Relaxed structures: P42/mnm Ti2N(110) on Fm-3m VN(100)

2 cells of Ti2N(110) on 5 of VN(100), with [001] along [011]; the film is strained by +3.9% and −4.1% in the plane and +0.5% along its normal. The learned potential PET-MAD placed the film on the substrate, for up to three pairs of terminations. DFT then relaxed up to 6 Å on each side of the interface, with the rest of the substrate held and the rest of the film rigid, and the same atoms of each slab alone.

The interface (46 N, 32 Ti and 30 V atoms), relaxed in r2SCAN+rVV10:
108
Lattice="2.8987 0 0 0 14.4937 0 0 0 38.4" pbc="T T F"
N 0.005 0.003 6.921
N 0.005 2.902 6.921
N 0.005 5.801 6.921
N 0.005 8.699 6.921
N 0.005 11.598 6.921
V 1.45 1.45 7.169
V 1.45 4.349 7.169
V 1.45 7.248 7.169
V 1.45 10.147 7.169
V 1.45 13.045 7.169
V 0.002 2.895 8.971
V 0.002 5.794 8.971
V 0.002 8.693 8.971
V 0.002 11.591 8.971
V 0.002 14.49 8.971
N 1.453 1.447 9.082
N 1.453 4.346 9.082
N 1.453 7.245 9.082
N 1.453 10.143 9.082
N 1.453 13.042 9.082
N 0 0 11.117
V 1.449 1.449 11.117
N 0 2.899 11.117
V 1.449 4.348 11.117
N 0 5.798 11.117
V 1.449 7.247 11.117
N 0 8.696 11.117
V 1.449 10.146 11.117
N 0 11.595 11.117
V 1.449 13.044 11.117
V 0.007 0.015 13.097
V 0.02 2.854 13.073
V 0.009 5.683 13.07
N 1.45 7.231 13.126
V 2.894 8.715 13.095
V 0.003 11.578 13.089
N 1.458 1.44 13.229
N 1.459 4.292 13.198
N 1.448 10.156 13.225
N 1.452 13.044 13.184
N 0.003 5.807 15.103
V 1.45 7.3 15.16
N 0.002 8.734 15.184
N 0.002 14.483 15.235
N 0.004 2.856 15.252
V 1.454 4.302 15.299
N 0.001 11.58 15.25
V 1.449 13.024 15.342
V 1.453 1.398 15.444
V 1.451 10.165 15.413
V 0.005 5.649 17.025
V 0.004 8.685 17.136
V 0.005 0.152 17.238
V 0.005 3.133 17.215
N 1.453 7.187 17.162
V 0.004 11.402 17.244
N 1.453 13.038 17.264
N 1.454 1.602 17.484
N 1.454 4.432 17.472
N 1.453 10.037 17.557
Ti 1.454 6.643 19.056
Ti 1.455 13.139 19.181
Ti 1.455 1.955 19.5
Ti 1.454 9.69 19.601
N 0.005 2.273 20.934
Ti 0.005 4.508 20.936
N 1.455 5.95 21.02
N 0.005 9.608 21.016
Ti 0.005 0.13 21.166
Ti 0.005 7.471 21.177
Ti 0.005 11.717 21.153
N 1.455 13.174 21.203
Ti 1.455 2.387 22.368
Ti 1.455 9.615 22.456
Ti 1.455 5.831 23.108
Ti 1.455 13.131 23.184
Ti 0.006 0.825 24.532
N 1.454 2.294 24.532
Ti 0.005 3.765 24.533
N 0.006 5.919 24.532
Ti 0.006 8.072 24.532
N 1.454 9.541 24.532
Ti 0.005 11.011 24.533
N 0.006 13.165 24.532
Ti 1.455 5.918 25.954
Ti 1.455 13.165 25.954
Ti 1.455 2.294 26.617
Ti 1.455 9.541 26.617
Ti 0.005 0.14 28.002
N 0.006 2.29 28.005
Ti 0.005 4.442 28.003
N 1.453 5.914 28.047
Ti 0.005 7.386 28.002
N 0.006 9.537 28.005
Ti 0.005 11.689 28.003
N 1.453 13.161 28.047
Ti 1.455 2.291 29.423
Ti 1.455 9.538 29.423
Ti 1.456 5.912 30.161
Ti 1.456 13.159 30.161
Ti 0.007 0.834 31.377
Ti 0.005 3.744 31.38
N 0.005 5.912 31.416
Ti 0.007 8.081 31.377
Ti 0.005 10.991 31.38
N 0.005 13.159 31.416
N 1.453 2.288 31.586
N 1.453 9.534 31.586

The strained slab of P42/mnm Ti2N(110) alone (16 N and 32 Ti atoms), relaxed in r2SCAN+rVV10:
48
Lattice="2.8987 0 0 0 14.4937 0 0 0 25.6" pbc="T T F"
Ti 1.462 5.973 6.596
Ti 1.462 13.223 6.596
Ti 1.462 2.11 7.096
Ti 1.462 9.357 7.096
N 0.013 2.193 8.426
Ti 0.013 4.345 8.448
N 0.013 9.44 8.426
Ti 0.013 11.592 8.448
Ti 0.013 0.053 8.573
N 1.462 5.813 8.563
Ti 0.013 7.3 8.572
N 1.462 13.06 8.563
Ti 1.462 2.226 9.887
Ti 1.462 9.473 9.887
Ti 1.462 5.747 10.585
Ti 1.462 12.994 10.585
Ti 0.013 0.697 11.979
N 1.462 2.166 11.98
Ti 0.013 3.637 11.98
N 0.013 5.791 11.98
Ti 0.013 7.944 11.979
N 1.462 9.413 11.98
Ti 0.013 10.884 11.98
N 0.013 13.038 11.98
Ti 1.462 5.79 13.402
Ti 1.462 13.037 13.402
Ti 1.462 2.166 14.065
Ti 1.462 9.413 14.065
Ti 0.012 0.012 15.45
N 0.013 2.162 15.453
Ti 0.012 4.314 15.451
N 1.46 5.787 15.494
Ti 0.012 7.259 15.45
N 0.013 9.409 15.453
Ti 0.012 11.561 15.451
N 1.46 13.033 15.494
Ti 1.463 2.163 16.871
Ti 1.463 9.41 16.871
Ti 1.463 5.785 17.609
Ti 1.463 13.031 17.609
Ti 0.014 0.706 18.825
Ti 0.013 3.616 18.828
Ti 0.014 7.953 18.825
Ti 0.013 10.863 18.828
N 0.013 5.785 18.864
N 0.013 13.031 18.864
N 1.461 2.16 19.034
N 1.461 9.407 19.034

The interface (46 N, 32 Ti and 30 V atoms), relaxed in r2SCAN+rVV10:
108
Lattice="2.8987 0 0 0 14.4937 0 0 0 40.32" pbc="T T F"
N 0.005 0.003 7.457
N 0.005 2.902 7.457
N 0.005 5.801 7.457
N 0.005 8.699 7.457
N 0.005 11.598 7.457
V 1.45 1.45 7.705
V 1.45 4.349 7.705
V 1.45 7.248 7.705
V 1.45 10.147 7.705
V 1.45 13.045 7.705
V 0.002 2.895 9.507
V 0.002 5.794 9.507
V 0.002 8.693 9.507
V 0.002 11.591 9.507
V 0.002 14.49 9.507
N 1.453 1.447 9.618
N 1.453 4.346 9.618
N 1.453 7.245 9.618
N 1.453 10.143 9.618
N 1.453 13.042 9.618
N 0 0 11.653
V 1.449 1.449 11.653
N 0 2.899 11.653
V 1.449 4.348 11.653
N 0 5.798 11.653
V 1.449 7.247 11.653
N 0 8.696 11.653
V 1.449 10.146 11.653
N 0 11.595 11.653
V 1.449 13.044 11.653
V 2.898 2.857 13.621
V 2.895 5.789 13.611
V 0.058 8.715 13.62
V 0.007 11.597 13.635
V 0.009 14.473 13.635
N 1.449 1.426 13.723
N 1.443 4.336 13.704
N 1.462 7.248 13.706
N 1.469 10.159 13.723
N 1.45 13.039 13.761
N 2.894 2.881 15.706
N 2.898 5.793 15.718
N 2.891 8.71 15.7
N 2.894 0.002 15.83
V 1.452 4.287 15.796
V 1.454 7.299 15.796
N 2.892 11.587 15.833
V 1.434 1.468 15.886
V 1.422 10.13 15.883
V 1.45 13.04 15.931
V 2.892 5.793 17.622
V 0.008 8.446 17.649
V 0.006 3.137 17.657
N 1.445 1.522 17.827
N 1.444 10.062 17.826
V 2.897 11.72 17.81
V 2.892 14.352 17.809
N 1.448 4.424 17.927
N 1.449 7.164 17.934
N 1.444 13.038 18.049
Ti 1.455 1.91 19.759
Ti 1.456 9.656 19.756
N 1.455 5.779 20.947
Ti 0.006 4.349 21.046
Ti 0.006 7.209 21.045
N 0.006 9.434 21.15
N 0.006 2.125 21.153
Ti 0.005 11.622 21.201
N 1.454 13.027 21.165
Ti 0.005 14.43 21.199
Ti 1.455 2.204 22.523
Ti 1.455 9.354 22.522
Ti 1.454 5.778 23.141
Ti 1.454 13.025 23.259
Ti 0.005 0.7 24.608
N 1.454 2.17 24.608
Ti 0.005 3.642 24.618
N 0.005 5.778 24.581
Ti 0.005 7.914 24.617
N 1.454 9.386 24.608
Ti 0.005 10.856 24.608
N 0.005 13.024 24.647
Ti 1.454 5.778 26.024
Ti 1.454 13.025 26.024
Ti 1.454 2.154 26.686
Ti 1.454 9.401 26.686
Ti 0.004 -0.001 28.095
N 0.005 2.15 28.086
Ti 0.004 4.304 28.096
N 1.453 5.775 28.097
Ti 0.004 7.246 28.095
N 0.005 9.397 28.086
Ti 0.004 11.551 28.096
N 1.453 13.022 28.097
Ti 1.453 2.154 29.49
Ti 1.453 9.401 29.49
Ti 1.454 5.772 30.18
Ti 1.454 13.019 30.18
Ti 0.004 0.716 31.538
Ti 0.005 3.583 31.532
Ti 0.004 7.963 31.538
Ti 0.005 10.83 31.532
N 1.453 2.147 31.625
N 0.005 5.774 31.622
N 1.453 9.394 31.625
N 0.005 13.02 31.622
Ti 1.455 5.769 32.939
Ti 1.455 13.016 32.939

The strained slab of P42/mnm Ti2N(110) alone (16 N and 32 Ti atoms), relaxed in r2SCAN+rVV10:
48
Lattice="2.8987 0 0 0 14.4937 0 0 0 26.88" pbc="T T F"
Ti 1.696 2.105 6.917
Ti 1.696 9.352 6.917
N 1.696 5.73 8.146
N 1.696 12.977 8.146
N 0.246 2.107 8.226
Ti 0.246 4.308 8.207
Ti 0.246 7.152 8.212
N 0.246 9.354 8.226
Ti 0.246 11.555 8.207
Ti 0.246 14.399 8.212
Ti 1.696 2.109 9.628
Ti 1.696 9.356 9.628
Ti 1.696 5.724 10.297
Ti 1.696 12.971 10.297
Ti 0.246 0.631 11.701
N 1.696 2.103 11.7
Ti 0.246 3.577 11.705
N 0.246 5.727 11.704
Ti 0.246 7.878 11.701
N 1.696 9.35 11.7
Ti 0.246 10.824 11.705
N 0.246 12.974 11.704
Ti 1.696 5.728 13.112
Ti 1.696 12.974 13.112
Ti 1.696 2.104 13.774
Ti 1.696 9.351 13.774
N 0.246 2.1 15.174
Ti 0.246 4.254 15.184
N 1.695 5.725 15.185
Ti 0.246 7.195 15.183
N 0.246 9.347 15.174
Ti 0.246 11.501 15.184
N 1.695 12.972 15.185
Ti 0.246 14.442 15.183
Ti 1.695 2.103 16.578
Ti 1.695 9.35 16.578
Ti 1.695 5.722 17.268
Ti 1.695 12.969 17.268
Ti 0.246 0.666 18.626
Ti 0.246 3.532 18.62
Ti 0.246 7.913 18.626
Ti 0.246 10.779 18.62
N 1.695 2.097 18.713
N 0.246 5.723 18.709
N 1.695 9.344 18.713
N 0.246 12.97 18.709
Ti 1.696 5.718 20.027
Ti 1.696 12.965 20.027

The interface (46 N, 32 Ti and 30 V atoms), relaxed in r2SCAN+rVV10:
108
Lattice="2.8987 0 0 0 14.4937 0 0 0 38.4" pbc="T T F"
N 0.005 0.003 6.743
N 0.005 2.902 6.743
N 0.005 5.801 6.743
N 0.005 8.699 6.743
N 0.005 11.598 6.743
V 1.45 1.45 6.991
V 1.45 4.349 6.991
V 1.45 7.248 6.991
V 1.45 10.147 6.991
V 1.45 13.045 6.991
V 0.002 2.895 8.793
V 0.002 5.794 8.793
V 0.002 8.693 8.793
V 0.002 11.591 8.793
V 0.002 14.49 8.793
N 1.453 1.447 8.904
N 1.453 4.346 8.904
N 1.453 7.245 8.904
N 1.453 10.143 8.904
N 1.453 13.042 8.904
N 0 0 10.939
V 1.449 1.449 10.939
N 0 2.899 10.939
V 1.449 4.348 10.939
N 0 5.798 10.939
V 1.449 7.247 10.939
N 0 8.696 10.939
V 1.449 10.146 10.939
N 0 11.595 10.939
V 1.449 13.044 10.939
V 0.006 2.862 12.897
V 2.898 5.731 12.902
N 1.449 7.262 12.936
V 2.898 8.779 12.927
V 0.006 14.454 12.924
N 1.453 1.423 13.036
N 1.451 4.311 13.004
N 1.448 10.173 13.029
V 2.895 11.609 12.951
N 1.45 13.032 13.029
N 0.001 5.794 14.913
V 1.45 7.295 14.93
N 0.001 2.858 15.036
N 0.001 8.74 15.024
V 1.45 4.306 15.106
N 0.001 11.598 15.069
N 0 14.447 15.075
V 1.449 1.376 15.168
V 1.452 10.148 15.323
V 1.45 13.03 15.354
V 0.001 5.618 16.837
N 1.45 7.127 16.911
V 0.001 3.127 17.001
V 2.898 8.612 17.039
V 0.001 0.16 17.112
N 1.45 1.644 17.166
N 1.451 13.079 17.24
N 1.45 4.419 17.308
N 1.448 10.055 17.297
V 2.895 11.367 17.9
Ti 1.449 6.659 18.896
N 0 0.422 19.236
Ti 1.45 1.851 19.232
N 0 8.055 19.195
Ti 1.45 13.489 19.187
Ti 1.449 9.433 19.411
N 1.448 11.485 19.357
Ti 0 4.314 20.563
N 1.449 5.796 20.708
Ti 2.898 11.534 20.74
Ti 0 7.399 21.248
Ti 0 0.27 21.313
Ti 1.449 2.528 22.556
N 0 4 22.618
Ti 1.449 9.79 22.643
N 1.449 0.383 22.708
N 1.449 7.643 22.703
N 2.898 11.247 22.747
Ti 1.449 5.453 22.764
Ti 1.449 12.741 22.833
Ti 0 0.372 24.11
Ti 0 7.619 24.11
Ti 2.898 3.995 24.772
Ti 2.898 11.242 24.772
N 2.898 0.372 26.194
Ti 1.448 1.842 26.195
N 1.449 3.996 26.195
Ti 1.449 6.149 26.194
N 2.898 7.618 26.194
Ti 1.448 9.089 26.195
N 1.449 11.243 26.195
Ti 1.449 13.396 26.194
Ti 2.898 3.993 27.584
Ti 2.898 11.24 27.584
Ti 2.897 0.379 28.279
Ti 2.897 7.625 28.279
Ti 1.449 2.516 29.637
N 2.897 3.996 29.613
Ti 1.448 5.477 29.629
Ti 1.449 9.763 29.637
N 2.897 11.243 29.613
Ti 1.448 12.724 29.629
N 1.448 0.372 29.754
N 1.448 7.619 29.754
Ti 2.898 0.368 31.091
Ti 2.898 7.615 31.091
Ti 2.895 3.998 31.611
Ti 2.895 11.245 31.611

The strained slab of P42/mnm Ti2N(110) alone (16 N and 32 Ti atoms), relaxed in r2SCAN+rVV10:
48
Lattice="2.8987 0 0 0 14.4937 0 0 0 25.6" pbc="T T F"
N 2.891 1.04 6.527
N 2.891 8.287 6.526
N 1.441 4.666 6.718
N 1.441 11.913 6.718
Ti 1.441 2.503 6.751
Ti 1.441 6.827 6.753
Ti 1.441 9.75 6.752
Ti 1.441 14.074 6.754
Ti 2.89 4.666 8
Ti 2.89 11.912 7.999
Ti 2.891 1.045 8.706
Ti 2.891 8.29 8.706
N 1.442 1.046 10.137
Ti 1.441 3.2 10.139
N 2.891 4.67 10.118
Ti 1.441 6.139 10.141
N 1.442 8.293 10.137
Ti 1.441 10.446 10.139
N 2.891 11.916 10.118
Ti 1.441 13.386 10.14
Ti 2.891 1.048 11.536
Ti 2.891 8.295 11.536
Ti 2.891 4.672 12.199
Ti 2.891 11.918 12.199
N 2.89 1.048 13.621
Ti 1.441 2.519 13.621
N 1.441 4.673 13.621
Ti 1.441 6.826 13.62
N 2.89 8.295 13.621
Ti 1.441 9.766 13.621
N 1.441 11.92 13.621
Ti 1.441 14.073 13.62
Ti 2.89 4.67 15.01
Ti 2.89 11.917 15.01
Ti 2.89 1.055 15.705
Ti 2.89 8.302 15.705
N 2.889 4.673 17.04
N 2.889 11.92 17.04
Ti 1.442 3.192 17.063
Ti 1.441 6.153 17.055
Ti 1.442 10.439 17.063
Ti 1.441 13.4 17.055
N 1.441 1.048 17.18
N 1.441 8.295 17.18
Ti 2.891 1.045 18.517
Ti 2.891 8.292 18.517
Ti 2.887 4.675 19.038
Ti 2.887 11.922 19.038
